Relaxed point defects in Er2O2Se (P-3m1)

Each is one defect in a periodic cell, named by the atoms that it adds and removes. Nearby atoms may have rearranged, and its site needn't be the most stable one. Unless it was free, the lattice is the bulk crystal's, which may come from another functional.

O in place of one Er atom (Er23O25Se12, charge -4, atomic moments summing to 0.7 μB), loosely relaxed in r2SCAN:
60
Lattice="7.5548 0 -6.722 -3.7774 6.5427 -6.722 3.7774 6.5427 6.722" pbc="T T T"
O 1.979 5.274 -9.266
O 5.691 5.351 -9.238
O 4.006 8.607 -9.158
Er 1.985 7.84 -8.953
Er 5.771 7.581 -8.764
Er 3.843 4.318 -8.686
Se 0.064 6.556 -6.829
Se 5.704 9.803 -6.763
Se 5.748 3.184 -6.731
Se 3.8 6.524 -6.749
Se -3.741 6.561 -6.691
Er -1.842 5.42 -4.78
Er 1.839 5.482 -4.798
Er 0.05 8.716 -4.765
Er 3.823 8.682 -4.814
Er 7.594 8.671 -4.794
Er 5.707 11.891 -4.779
Er 3.885 2.233 -4.681
Er 5.642 5.315 -4.704
O 3.593 4.432 -4.287
O 5.699 7.676 -4.259
O 5.262 0.735 -4.2
O 0.022 4.312 -4.226
O 7.634 4.892 -4.201
O -1.446 7.386 -4.16
O 1.94 7.64 -4.237
O 3.8 10.847 -4.249
O 7.639 10.823 -4.236
O 5.615 3.292 -3.245
O 3.8 8.724 -2.553
O 0.016 2.168 -2.526
O 3.559 2.151 -2.471
O 1.856 5.476 -2.542
O 9.611 5.466 -2.532
O 5.539 5.66 -2.505
O 7.611 8.688 -2.549
O 0.117 8.784 -2.515
O 1.96 11.964 -2.542
Er 7.404 4.189 -2.234
Er 3.884 4.291 -2.089
Er 1.861 1.04 -1.957
Er 0.029 4.346 -1.965
Er 1.927 7.621 -1.995
Er 9.478 7.582 -1.964
Er 5.699 7.684 -2.008
Er 0.057 10.916 -1.969
Er 3.859 10.905 -2.004
Se 0.051 6.532 -0.07
Se 7.563 6.456 -0.112
Se 5.672 3.292 0.011
Se 3.807 6.513 -0.024
Se 1.972 9.79 -0.028
Se 5.693 9.763 -0.008
Se 1.857 3.245 0.051
Er 5.732 5.452 1.944
Er 1.97 5.487 1.96
Er 3.829 8.703 1.953
O 3.868 4.369 2.489
O 5.646 7.59 2.486
O 1.951 7.655 2.496

Se in place of one Er atom (Er23O24Se13, charge +1), loosely relaxed in r2SCAN:
60
Lattice="7.5548 0 -6.722 -3.7774 6.5427 -6.722 3.7774 6.5427 6.722" pbc="T T T"
O 1.866 5.432 -9.233
O 5.656 5.37 -9.201
O 3.781 8.719 -9.12
Er 3.713 4.394 -8.747
Er 5.629 7.642 -8.724
Er 1.918 7.665 -8.725
Se 1.925 3.267 -6.717
Se 0.001 6.535 -6.749
Se 3.807 6.496 -6.722
Se 5.69 9.869 -6.722
Se 7.538 0.127 -6.592
Se 5.779 3.225 -6.592
Se 7.555 2.202 -5.356
Er 1.918 5.443 -4.774
Er 3.779 8.723 -4.753
Er 7.552 8.75 -4.774
Er 3.75 2.166 -4.718
Er -1.855 5.438 -4.718
Er 5.711 5.51 -4.727
Er 0.034 8.655 -4.722
Er 5.6 12.005 -4.728
O 5.508 1.032 -4.189
O 0.029 4.344 -4.204
O 3.818 4.377 -4.222
O 7.581 4.503 -4.198
O -1.746 7.524 -4.182
O 1.925 7.596 -4.189
O 5.682 7.678 -4.192
O 3.732 10.894 -4.193
O 7.531 10.929 -4.223
O 0.001 2.182 -2.467
O 3.708 2.235 -2.48
O 1.911 5.41 -2.501
O 5.667 5.485 -2.51
O 9.512 5.483 -2.485
O 0.037 8.716 -2.505
O 3.778 8.726 -2.501
O 7.581 8.764 -2.501
O 1.842 11.995 -2.502
Er 1.908 1.065 -2.003
Er 7.567 4.315 -2.003
Er 0.01 4.389 -2.005
Er 3.841 4.406 -2.026
Er 9.414 7.63 -2.003
Er 0.003 10.833 -2.024
Er 3.759 10.905 -1.951
Er 1.903 7.616 -1.947
Er 5.675 7.654 -1.948
Se 5.61 3.267 -0.004
Se 0.013 6.541 -0.023
Se 3.752 6.517 0.003
Se 7.553 6.545 -0.025
Se 1.883 9.848 0.005
Se 1.782 3.189 0.131
Er 5.646 5.431 1.946
Er 1.891 5.484 2.003
Er 3.781 8.721 1.964
O 3.769 4.326 2.497
O 5.642 7.615 2.517
O 1.893 7.659 2.517

Se in place of one Er atom (Er23O24Se13, charge -1), loosely relaxed in r2SCAN:
60
Lattice="7.5548 0 -6.722 -3.7774 6.5427 -6.722 3.7774 6.5427 6.722" pbc="T T T"
O 1.899 5.413 -9.244
O 5.643 5.366 -9.207
O 3.74 8.746 -9.24
Er 5.709 7.601 -8.764
Er 3.766 4.34 -8.7
Er 1.844 7.595 -8.658
Se 0.016 6.531 -6.757
Se 5.666 9.784 -6.752
Se 1.895 3.265 -6.719
Se 5.667 3.257 -6.72
Se 3.779 6.542 -6.748
Er -1.886 5.451 -4.761
Er 1.86 5.477 -4.756
Er -0.016 8.729 -4.762
Er 3.776 8.718 -4.772
Er 7.573 8.69 -4.762
Er 5.704 11.949 -4.796
Er 3.766 2.211 -4.721
Er 5.624 5.444 -4.737
Se 6.798 2.617 -4.414
O 5.565 0.954 -4.18
O 0.013 4.351 -4.205
O 3.712 4.397 -4.201
O 7.603 4.505 -4.186
O 5.665 7.629 -4.21
O 1.897 7.651 -4.218
O 3.793 10.888 -4.224
O 7.548 10.855 -4.214
O -1.586 7.448 -4.135
O -0.005 2.179 -2.523
O 3.769 2.187 -2.505
O 1.868 5.488 -2.519
O 5.651 5.47 -2.506
O 9.454 5.452 -2.521
O 3.786 8.724 -2.526
O 7.57 8.699 -2.514
O 0.041 8.777 -2.495
O 1.925 11.998 -2.527
Er 0.018 4.35 -1.954
Er 5.667 7.636 -1.966
Er 9.474 7.607 -1.959
Er 1.885 7.653 -1.971
Er 0.02 10.934 -1.95
Er 3.785 10.899 -1.977
Er 1.873 1.101 -1.921
Er 3.75 4.362 -1.943
Er 7.559 4.415 -1.931
Se 1.903 3.286 -0.027
Se 5.677 3.279 -0.016
Se -0.009 6.535 -0.018
Se 3.793 6.558 -0.009
Se 7.563 6.555 -0.002
Se 1.907 9.797 -0.001
Se 0.006 13.065 -0.023
Er 1.939 5.437 1.933
Er 5.691 5.462 1.97
Er 3.782 8.726 1.967
O 3.81 4.395 2.514
O 1.907 7.617 2.509
O 5.665 7.643 2.529

Se in place of one Er atom (Er23O24Se13, charge -3), loosely relaxed in r2SCAN:
60
Lattice="7.5548 0 -6.722 -3.7774 6.5427 -6.722 3.7774 6.5427 6.722" pbc="T T T"
O 1.901 5.361 -9.252
O 5.53 5.31 -9.228
O 3.75 8.734 -9.17
Er 1.844 7.6 -8.782
Er 5.741 7.603 -8.831
Er 3.733 4.268 -8.682
Se 0.017 6.524 -6.823
Se 3.724 6.544 -6.779
Se 5.658 9.793 -6.78
Se 5.626 3.262 -6.715
Se -3.739 6.528 -6.68
Er 3.761 2.175 -4.774
Er -1.883 5.325 -4.78
Er 1.779 5.481 -4.76
Er 5.564 5.508 -4.801
Er 3.747 8.742 -4.827
Er 5.678 11.964 -4.789
Er 7.532 8.59 -4.747
Er 0.008 8.733 -4.743
Se 8.285 2.655 -4.386
O 5.55 7.663 -4.252
O 5.322 0.885 -4.156
O -0.015 4.249 -4.215
O 3.648 4.367 -4.233
O 1.934 7.647 -4.237
O 7.516 10.765 -4.227
O 3.77 10.886 -4.245
O -0.9 6.992 -3.972
O 7.482 5.638 -3.937
O 0.01 2.16 -2.493
O 3.695 2.224 -2.5
O 1.803 5.446 -2.525
O 5.447 5.405 -2.51
O 9.575 5.475 -2.457
O 7.511 8.632 -2.525
O 3.758 8.721 -2.54
O 0.089 8.841 -2.489
O 1.942 12.002 -2.53
Er 7.558 4.468 -2.098
Er -0.097 4.352 -1.972
Er 3.674 4.353 -1.978
Er 1.856 7.64 -2.009
Er 5.621 7.569 -2.018
Er 3.787 10.884 -1.996
Er 1.874 1.065 -1.946
Er 9.451 7.616 -1.931
Er 0.046 10.941 -1.935
Se -0.041 6.541 -0.119
Se 7.519 6.505 -0.074
Se 1.826 3.273 0.05
Se 5.643 3.277 -0.05
Se 3.737 6.536 -0.016
Se 1.913 9.749 -0.006
Se 5.612 9.768 -0.018
Er 5.682 5.45 1.943
Er 1.891 5.478 2.011
Er 3.789 8.679 1.965
O 3.852 4.422 2.515
O 5.653 7.607 2.508
O 1.945 7.671 2.53

Se in place of one Er atom (Er23O24Se13, charge -5), loosely relaxed in r2SCAN:
60
Lattice="7.5548 0 -6.722 -3.7774 6.5427 -6.722 3.7774 6.5427 6.722" pbc="T T T"
Se 3.637 7.431 -10.864
O 1.961 5.199 -9.201
O 5.659 5.331 -9.199
Er 5.58 7.678 -8.863
Er 1.907 7.627 -8.819
O 3.801 9.01 -8.771
Er 3.832 4.3 -8.695
Se 3.754 6.537 -6.763
Se 0.061 6.574 -6.848
Se 5.663 3.23 -6.666
Se 5.759 9.858 -6.699
Er -1.943 5.514 -4.772
Er 1.818 5.518 -4.766
Er 5.632 5.452 -4.786
Er 3.813 8.73 -4.843
Er 7.565 8.689 -4.781
Er 0.104 8.815 -4.795
Er 3.723 2.185 -4.739
Er 5.706 11.976 -4.732
O 1.965 7.689 -4.253
O 3.773 10.801 -4.252
O 0.01 4.364 -4.225
O 3.685 4.447 -4.219
O 7.529 4.807 -4.164
O 5.662 7.641 -4.246
O 7.618 10.751 -4.217
O -0.974 7.226 -4.032
O 4.401 0.386 -3.838
O 9.498 5.485 -2.555
O 1.978 12.031 -2.58
O -0.004 2.254 -2.536
O 3.8 2.402 -2.498
O 1.836 5.542 -2.531
O 5.545 5.523 -2.519
O 3.791 8.722 -2.547
O 7.557 8.65 -2.531
O 0.103 8.913 -2.527
Er 1.956 1.136 -2.002
Er -0.021 4.394 -1.956
Er 7.544 4.488 -2.015
Er 9.508 7.638 -1.965
Er 1.852 7.713 -2.014
Er 5.653 7.653 -1.998
Er 3.819 10.927 -2.035
Er 0.042 11.008 -2.036
Er 3.719 4.458 -1.943
Se -0.031 6.602 -0.096
Se 7.577 6.594 -0.076
Se 1.881 3.289 0.02
Se 5.662 3.381 0.02
Se 3.772 6.628 -0.019
Se 5.651 9.813 0.011
Se 1.926 9.851 -0.033
Er 1.883 5.473 1.929
Er 3.747 8.787 1.948
Er 5.812 5.549 1.964
O 3.844 4.506 2.464
O 1.917 7.656 2.491
O 5.572 7.737 2.495
Se 3.871 6.518 6.426

Se in place of one Er atom (Er23O24Se13, charge -4, atomic moments summing to 0.8 μB), loosely relaxed in r2SCAN:
60
Lattice="7.5548 0 -6.722 -3.7774 6.5427 -6.722 3.7774 6.5427 6.722" pbc="T T T"
O 2.052 5.346 -9.199
O 5.682 5.445 -9.247
O 3.842 8.769 -8.945
Er 5.705 7.663 -8.774
Er 3.867 4.32 -8.709
Er 1.832 7.595 -8.731
Se 5.65 3.311 -6.822
Se 0.055 6.552 -6.773
Se 1.91 3.277 -6.733
Se 3.788 6.527 -6.74
Se 5.728 9.853 -6.718
Er 5.694 5.419 -4.775
Er -1.882 5.526 -4.773
Er 1.909 5.465 -4.769
Er 3.815 8.679 -4.819
Er 7.581 8.724 -4.79
Er 0.053 8.795 -4.786
Er 3.818 2.121 -4.699
Er 5.657 12.028 -4.713
Se 6.727 1.615 -4.446
O 3.837 10.748 -4.26
O 0.019 4.403 -4.22
O 3.76 4.394 -4.208
O 7.592 4.755 -4.155
O -1.492 7.504 -4.154
O 1.931 7.645 -4.237
O 5.698 7.622 -4.243
O 7.616 10.863 -4.237
O 4.053 0.146 -3.638
O 7.576 8.686 -2.56
O 0.02 2.233 -2.541
O 3.811 2.358 -2.467
O 1.886 5.514 -2.535
O 5.626 5.491 -2.507
O 9.525 5.479 -2.528
O 3.821 8.717 -2.544
O 0.1 8.809 -2.517
O 1.912 11.98 -2.524
Er 3.855 10.998 -2.067
Er 1.998 1.106 -2.03
Er 7.578 4.383 -2.045
Er 5.688 7.643 -1.997
Er 9.515 7.646 -1.979
Er 1.923 7.684 -1.993
Er 0.044 10.949 -1.998
Er 0.017 4.374 -1.948
Er 3.767 4.432 -1.933
Se 0.029 6.593 -0.068
Se 7.62 6.563 -0.071
Se 1.9 3.292 -0.023
Se 5.709 3.341 0.002
Se 3.827 6.601 -0.006
Se 1.952 9.847 -0.038
Er 1.934 5.462 1.938
Er 3.765 8.789 1.938
Er 5.881 5.571 2.017
O 3.849 4.433 2.489
O 1.922 7.662 2.49
O 5.564 7.753 2.481
Se 3.852 6.504 6.583

Er in place of one O atom (Er25O23Se12, charge +1, atomic moments summing to 1.7 μB), loosely relaxed in r2SCAN:
60
Lattice="7.5548 0 -6.722 -3.7774 6.5427 -6.722 3.7774 6.5427 6.722" pbc="T T T"
O 5.693 5.334 -9.284
O 1.855 5.36 -9.276
Er 5.96 7.441 -8.851
Er 1.564 7.473 -8.862
Er 3.779 4.339 -8.732
Er 3.769 8.721 -7.541
Se 7.55 0.023 -6.691
Se 1.873 3.287 -6.728
Se 5.687 3.263 -6.689
Se 3.764 6.334 -6.689
Se -0.012 6.532 -6.705
Se 5.844 9.898 -6.708
Er 3.728 2.221 -4.809
Er -1.896 5.392 -4.805
Er 5.65 5.458 -4.768
Er 0.017 8.737 -4.765
Er 5.666 11.97 -4.771
Er 7.553 2.184 -4.661
Er 1.854 5.438 -4.73
Er 7.579 8.7 -4.732
Er 3.776 8.723 -4.537
O 5.595 1.062 -4.254
O 0.013 4.336 -4.214
O 3.757 4.383 -4.223
O 7.573 4.431 -4.249
O -1.835 7.588 -4.247
O 1.923 7.621 -4.188
O 5.658 7.668 -4.189
O 3.751 10.878 -4.191
O 7.549 10.877 -4.227
O 3.659 2.221 -2.565
O 5.605 5.529 -2.553
O 9.535 5.54 -2.565
O -0.001 2.184 -2.521
O 1.869 5.444 -2.503
O 0.097 8.742 -2.55
O 7.569 8.715 -2.504
O 1.891 12.016 -2.506
O 3.777 8.723 -2.431
Er 7.579 4.716 -2.133
Er 1.836 1.102 -1.954
Er 0.018 4.312 -1.953
Er 3.754 4.375 -2.008
Er 9.476 7.678 -1.957
Er 0.023 10.923 -2.005
Er 1.906 7.604 -1.917
Er 5.679 7.663 -1.917
Er 3.746 10.905 -1.918
Se 1.87 3.257 0.033
Se 5.495 3.39 0.031
Se 0.017 6.536 0.016
Se 3.791 6.549 -0.007
Se 7.555 6.556 0.013
Se 1.886 9.798 -0.007
Er 1.953 5.477 1.914
Er 3.779 8.721 1.942
Er 5.67 5.489 1.991
O 3.807 4.371 2.498
O 5.639 7.634 2.506
O 1.902 7.658 2.506

Er in place of one O atom (Er25O23Se12, charge +3), loosely relaxed in r2SCAN:
60
Lattice="7.5548 0 -6.722 -3.7774 6.5427 -6.722 3.7774 6.5427 6.722" pbc="T T T"
O 1.845 5.426 -9.262
O 5.674 5.374 -9.298
Er 3.767 4.285 -8.76
Er 5.907 7.449 -8.821
Er 1.608 7.518 -8.814
Er 3.783 8.727 -7.229
Se 3.769 6.289 -6.773
Se 5.897 9.941 -6.766
Se 1.893 3.295 -6.727
Se 5.661 3.275 -6.737
Se 7.544 6.512 -6.709
Se -0.022 6.566 -6.707
Er 7.554 2.182 -4.886
Er 3.745 2.23 -4.818
Er -1.915 5.398 -4.82
Er 5.672 5.444 -4.761
Er -0.01 8.721 -4.76
Er 5.669 12.007 -4.758
Er 1.826 5.448 -4.741
Er 7.59 8.671 -4.741
Er 3.777 8.723 -4.368
O 5.682 1.117 -4.212
O 7.567 4.334 -4.217
O -0.009 4.35 -4.233
O 3.76 4.412 -4.235
O -1.918 7.635 -4.218
O 1.92 7.647 -4.176
O 5.639 7.653 -4.176
O 3.773 10.869 -4.175
O 7.52 10.865 -4.236
O 3.703 2.214 -2.573
O 9.506 5.5 -2.578
O -0.002 2.183 -2.545
O 1.839 5.46 -2.52
O 5.661 5.504 -2.544
O 0.043 8.702 -2.543
O 7.573 8.682 -2.52
O 1.916 12.034 -2.52
O 3.778 8.722 -2.323
Er 7.591 4.665 -2.1
Er 1.842 1.118 -1.977
Er -0.001 4.31 -1.978
Er 3.713 4.41 -2.038
Er 9.488 7.66 -1.978
Er 0.07 10.935 -2.04
Er 1.874 7.599 -1.873
Er 5.701 7.641 -1.873
Er 3.754 10.933 -1.872
Se 5.449 3.405 -0.052
Se 1.892 3.272 -0.016
Se 3.794 6.525 -0.006
Se 7.586 6.549 0.015
Se 1.866 9.808 -0.007
Er 1.949 5.456 1.901
Er 3.777 8.722 1.923
Er 5.695 5.508 1.982
O 3.83 4.351 2.484
O 1.903 7.627 2.489
O 5.662 7.646 2.49
Se 3.776 6.538 6.705

Er in place of one O atom (Er25O23Se12, charge +5), relaxed in r2SCAN:
60
Lattice="7.5548 0 -6.722 -3.7774 6.5427 -6.722 3.7774 6.5427 6.722" pbc="T T T"
O 5.312 7.874 -10.531
Er 3.777 8.731 -9.319
O 5.735 5.342 -9.23
O 1.709 5.412 -9.207
Er 3.71 4.367 -8.684
Er 6.164 7.289 -8.386
Er 1.344 7.372 -8.388
Se 3.753 6.673 -6.988
Se 5.559 9.727 -6.989
Se 1.886 3.338 -6.703
Se 5.574 3.384 -6.731
Se 7.502 12.95 -6.73
Se -0.26 6.49 -6.53
Er 7.557 2.179 -5.441
Er 1.859 5.464 -4.753
Er 3.774 8.722 -4.806
Er 7.56 8.689 -4.754
Er 3.711 2.309 -4.688
Er -1.965 5.327 -4.691
Er 5.699 5.462 -4.658
Er -0.012 8.693 -4.656
Er 5.643 12.017 -4.66
O 1.916 7.64 -4.271
O 5.642 7.658 -4.271
O 3.768 10.871 -4.271
O 0.009 4.345 -4.216
O 3.818 4.466 -4.195
O 7.444 10.884 -4.198
O 6.05 1.284 -3.811
O 7.531 3.941 -3.815
O 3.774 8.723 -2.552
O -0.001 2.184 -2.521
O 3.646 2.175 -2.506
O 1.899 5.449 -2.523
O 5.719 5.63 -2.483
O 9.504 5.566 -2.503
O 0.123 8.592 -2.48
O 7.553 8.734 -2.522
O 1.88 11.989 -2.523
Er 1.782 1.059 -2.006
Er 0.08 4.289 -2.006
Er 3.815 4.418 -1.961
Er 2.013 7.589 -1.961
Er 9.468 7.74 -2.006
Er 5.639 7.768 -1.963
Er 0.028 10.846 -1.96
Er 3.675 10.816 -1.962
Er 7.601 4.97 -1.66
Se 5.796 3.229 -0.27
Se 2.035 3.295 -0.009
Se 3.835 6.514 0.021
Se 1.834 9.775 0.021
Se 0.173 6.349 0.192
Se 7.64 6.794 0.195
Er 3.778 8.723 1.911
Er 2.027 5.444 2.035
Er 5.693 5.471 1.969
O 3.848 4.276 2.526
O 1.9 7.644 2.507
O 5.648 7.634 2.506

Er in place of one O atom (Er25O23Se12, charge -1), loosely relaxed in r2SCAN:
60
Lattice="7.5548 0 -6.722 -3.7774 6.5427 -6.722 3.7774 6.5427 6.722" pbc="T T T"
Se 3.762 6.551 -13.402
O 1.818 5.328 -9.271
O 5.738 5.315 -9.273
Er 1.602 7.483 -8.881
Er 5.942 7.467 -8.879
Er 3.786 4.427 -8.726
Er 3.773 8.72 -7.761
Se 1.874 3.296 -6.726
Se 5.685 3.278 -6.674
Se -0.007 6.529 -6.727
Se 5.798 9.865 -6.655
Se 3.759 6.402 -6.642
Er 3.73 2.211 -4.801
Er -1.893 5.399 -4.796
Er 5.643 5.455 -4.763
Er 0.021 8.743 -4.764
Er 5.672 11.968 -4.765
Er 1.862 5.441 -4.723
Er 7.577 8.704 -4.723
Er 3.778 8.724 -4.614
Er 7.55 2.181 -4.545
O 5.496 1.008 -4.275
O 7.575 4.54 -4.268
O -1.736 7.529 -4.268
O 0.027 4.327 -4.208
O 3.74 4.369 -4.227
O 1.927 7.607 -4.19
O 5.672 7.681 -4.191
O 3.736 10.885 -4.193
O 7.564 10.869 -4.227
O 3.619 2.181 -2.555
O 9.526 5.586 -2.553
O -0.001 2.187 -2.502
O 1.905 5.429 -2.493
O 5.587 5.573 -2.55
O 0.14 8.733 -2.547
O 3.779 8.723 -2.465
O 7.571 8.753 -2.492
O 1.861 11.997 -2.497
Er 7.571 4.686 -2.158
Er 3.824 4.319 -2.006
Er -0.048 10.891 -1.999
Er 1.823 1.077 -1.933
Er 0.045 4.322 -1.934
Er 1.923 7.591 -1.931
Er 5.689 7.683 -1.932
Er 9.459 7.697 -1.934
Er 3.721 10.894 -1.929
Se 1.883 3.249 0.047
Se 0.016 6.544 -0.002
Se 3.803 6.541 -0.005
Se 7.544 6.556 -0.004
Se 1.871 9.794 -0.004
Se 5.553 3.36 0.073
Er 1.94 5.479 1.924
Er 5.667 5.479 1.995
Er 3.778 8.725 1.954
O 3.802 4.388 2.493
O 5.617 7.626 2.513
O 1.908 7.678 2.515

Er in place of one O atom (Er25O23Se12, charge -3, atomic moments summing to 1.7 μB), loosely relaxed in r2SCAN:
60
Lattice="7.5548 0 -6.722 -3.7774 6.5427 -6.722 3.7774 6.5427 6.722" pbc="T T T"
Se 3.763 6.534 -13.409
O 1.858 5.248 -9.263
O 5.712 5.244 -9.261
Er 1.507 7.414 -8.882
Er 6.039 7.409 -8.887
Er 3.789 4.414 -8.713
Er 3.775 8.665 -7.88
Se 1.871 3.288 -6.707
Se 5.693 3.283 -6.671
Se -0.021 6.511 -6.684
Se 3.751 6.395 -6.635
Se 5.748 9.863 -6.633
Er 3.744 2.197 -4.768
Er -1.879 5.41 -4.764
Er 5.638 5.461 -4.769
Er 1.866 5.447 -4.706
Er 0.009 8.73 -4.748
Er 7.574 8.722 -4.733
Er 5.657 11.98 -4.742
Er 3.779 8.733 -4.643
Er 7.551 2.165 -4.511
O 5.545 1.034 -4.31
O 7.568 4.595 -4.276
O -1.787 7.552 -4.306
O 0.049 4.301 -4.21
O 3.766 4.372 -4.231
O 1.951 7.611 -4.207
O 5.675 7.689 -4.196
O 3.719 10.871 -4.204
O 7.567 10.868 -4.228
O 9.502 5.621 -2.551
O 0.013 2.19 -2.501
O 3.59 2.254 -2.543
O 1.993 5.396 -2.487
O 5.601 5.606 -2.545
O 3.77 8.735 -2.474
O 7.567 8.741 -2.495
O 0.174 8.811 -2.545
O 1.774 11.956 -2.492
Er 7.561 4.683 -2.159
Er 1.865 1.045 -1.955
Er 3.872 4.321 -1.985
Er 0.078 4.368 -1.955
Er 1.881 7.572 -1.968
Er -0.102 10.892 -1.991
Er 3.697 10.948 -1.957
Er 5.666 7.712 -1.937
Er 9.477 7.719 -1.93
Se 1.889 3.256 0.049
Se 0.035 6.551 0.027
Se 3.8 6.552 -0.004
Se 7.532 6.567 0.003
Se 1.877 9.802 0.002
Se 5.587 3.33 0.099
Er 1.936 5.479 1.926
Er 5.669 5.478 2.011
Er 3.776 8.726 1.957
O 3.779 4.4 2.485
O 5.595 7.631 2.508
O 1.906 7.693 2.518

Er in place of one O atom (Er25O23Se12, charge +2, atomic moments summing to 0.9 μB), loosely relaxed in r2SCAN:
60
Lattice="7.5548 0 -6.722 -3.7774 6.5427 -6.722 3.7774 6.5427 6.722" pbc="T T T"
O 5.692 5.339 -9.293
O 1.836 5.397 -9.269
Er 5.908 7.402 -8.828
Er 1.633 7.484 -8.816
Er 3.771 4.321 -8.735
Er 3.796 8.772 -7.429
Se 7.553 0.006 -6.713
Se 1.887 3.291 -6.73
Se 5.668 3.277 -6.71
Se 3.754 6.344 -6.713
Se -0.017 6.546 -6.711
Se 7.554 6.518 -6.708
Se 5.896 9.925 -6.73
Er 3.744 2.217 -4.802
Er 7.555 2.186 -4.79
Er -1.907 5.391 -4.82
Er 5.649 5.459 -4.772
Er -0.007 8.718 -4.753
Er 5.669 11.998 -4.765
Er 1.839 5.44 -4.735
Er 7.589 8.685 -4.729
Er 3.765 8.709 -4.483
O 5.653 1.096 -4.22
O 0.001 4.338 -4.223
O 3.752 4.383 -4.227
O 7.564 4.392 -4.233
O -1.885 7.601 -4.227
O 1.902 7.628 -4.174
O 5.651 7.67 -4.185
O 3.766 10.863 -4.194
O 7.531 10.875 -4.225
O 3.705 2.199 -2.556
O 5.599 5.525 -2.555
O 9.544 5.519 -2.574
O 0.007 2.177 -2.53
O 1.853 5.447 -2.51
O 0.045 8.718 -2.539
O 7.572 8.707 -2.507
O 1.912 12.023 -2.519
O 3.767 8.717 -2.396
Er 7.567 4.77 -2.125
Er 1.853 1.103 -1.962
Er 0.017 4.301 -1.961
Er 3.728 4.387 -2.021
Er 9.487 7.669 -1.965
Er 0.055 10.927 -2.03
Er 1.877 7.603 -1.898
Er 5.681 7.666 -1.903
Er 3.747 10.907 -1.903
Se 1.888 3.26 0.012
Se 5.466 3.375 -0.002
Se 3.794 6.532 -0.007
Se 7.57 6.572 0.024
Se 1.876 9.8 -0.008
Er 1.95 5.467 1.907
Er 3.782 8.721 1.934
Er 5.689 5.496 1.981
O 3.823 4.355 2.488
O 1.906 7.644 2.5
O 5.655 7.64 2.502

Er in place of one O atom (Er25O23Se12, charge +4, atomic moments summing to 0.9 μB), relaxed in r2SCAN:
60
Lattice="7.5548 0 -6.722 -3.7774 6.5427 -6.722 3.7774 6.5427 6.722" pbc="T T T"
O 5.286 7.875 -10.492
O 5.751 5.347 -9.233
O 1.725 5.387 -9.24
Er 3.791 8.725 -9.174
Er 3.719 4.377 -8.694
Er 1.365 7.358 -8.478
Er 6.17 7.293 -8.384
Se 3.76 6.662 -6.964
Se 5.577 9.738 -6.952
Se 5.569 3.385 -6.758
Se 1.889 3.333 -6.707
Se 7.513 12.977 -6.723
Se -0.227 6.501 -6.535
Er 7.497 2.209 -5.326
Er 1.86 5.464 -4.761
Er 3.787 8.716 -4.806
Er 7.562 8.694 -4.753
Er 3.741 2.288 -4.688
Er -1.949 5.349 -4.696
Er 5.691 5.445 -4.665
Er -0.006 8.694 -4.667
Er 5.645 12.003 -4.7
O 1.925 7.639 -4.265
O 5.655 7.655 -4.26
O 3.766 10.865 -4.272
O 0.015 4.335 -4.215
O 3.808 4.452 -4.198
O 7.468 10.89 -4.208
O 5.961 1.338 -3.871
O 7.462 3.986 -3.863
O 0.006 2.176 -2.522
O 3.63 2.194 -2.504
O 1.896 5.45 -2.523
O 5.685 5.624 -2.482
O 9.523 5.576 -2.515
O 0.132 8.6 -2.482
O 3.783 8.721 -2.548
O 7.554 8.741 -2.525
O 1.882 11.98 -2.522
Er 1.793 1.055 -1.989
Er 0.082 4.282 -2
Er 3.806 4.406 -1.958
Er 2.016 7.589 -1.965
Er 9.471 7.743 -1.996
Er 5.649 7.756 -1.959
Er 3.682 10.817 -1.964
Er 0.021 10.85 -1.958
Er 7.614 4.954 -1.74
Se 5.778 3.229 -0.24
Se 2.007 3.283 0.008
Se 3.828 6.514 0.024
Se 1.843 9.78 0.02
Se 0.181 6.354 0.19
Se 7.632 6.767 0.176
Er 3.786 8.715 1.918
Er 2.02 5.433 2.029
Er 5.697 5.466 1.963
O 3.845 4.278 2.528
O 1.9 7.647 2.509
O 5.654 7.624 2.511

Er in place of one O atom (Er25O23Se12, charge -2, atomic moments summing to 0.8 μB), loosely relaxed in r2SCAN:
60
Lattice="7.5548 0 -6.722 -3.7774 6.5427 -6.722 3.7774 6.5427 6.722" pbc="T T T"
Se 3.76 6.545 -13.404
O 1.789 5.323 -9.269
O 5.686 5.253 -9.26
Er 6.029 7.421 -8.881
Er 1.613 7.475 -8.878
Er 3.762 4.425 -8.72
Er 3.802 8.693 -7.822
Se 1.867 3.29 -6.723
Se 5.691 3.279 -6.666
Se -0.01 6.523 -6.714
Se 5.787 9.864 -6.654
Se 3.756 6.397 -6.635
Er 3.735 2.21 -4.8
Er -1.88 5.415 -4.764
Er 5.641 5.451 -4.768
Er 5.661 11.963 -4.768
Er 1.859 5.448 -4.706
Er 0.014 8.724 -4.741
Er 7.572 8.716 -4.727
Er 3.776 8.729 -4.63
Er 7.56 2.173 -4.523
O 5.474 0.988 -4.281
O 7.58 4.564 -4.274
O -1.805 7.569 -4.301
O 0.038 4.303 -4.215
O 3.757 4.356 -4.229
O 1.951 7.612 -4.204
O 5.671 7.681 -4.195
O 3.724 10.888 -4.195
O 7.546 10.875 -4.225
O 3.62 2.166 -2.554
O 9.511 5.612 -2.551
O -0.001 2.199 -2.503
O 1.99 5.384 -2.49
O 5.597 5.578 -2.55
O 3.768 8.722 -2.471
O 7.558 8.749 -2.494
O 0.169 8.82 -2.54
O 1.86 12.009 -2.497
Er 7.58 4.671 -2.16
Er 3.866 4.296 -1.995
Er 0.06 4.382 -1.957
Er 1.872 7.556 -1.963
Er -0.057 10.915 -1.992
Er 1.816 1.092 -1.93
Er 5.668 7.683 -1.937
Er 9.461 7.722 -1.932
Er 3.702 10.881 -1.928
Se 1.899 3.265 0.041
Se 0.028 6.547 0.03
Se 3.798 6.546 -0.01
Se 7.531 6.556 -0.012
Se 1.871 9.801 0.008
Se 5.583 3.326 0.098
Er 1.941 5.483 1.924
Er 5.657 5.477 1.99
Er 3.775 8.723 1.954
O 3.796 4.407 2.496
O 5.614 7.626 2.514
O 1.904 7.69 2.518
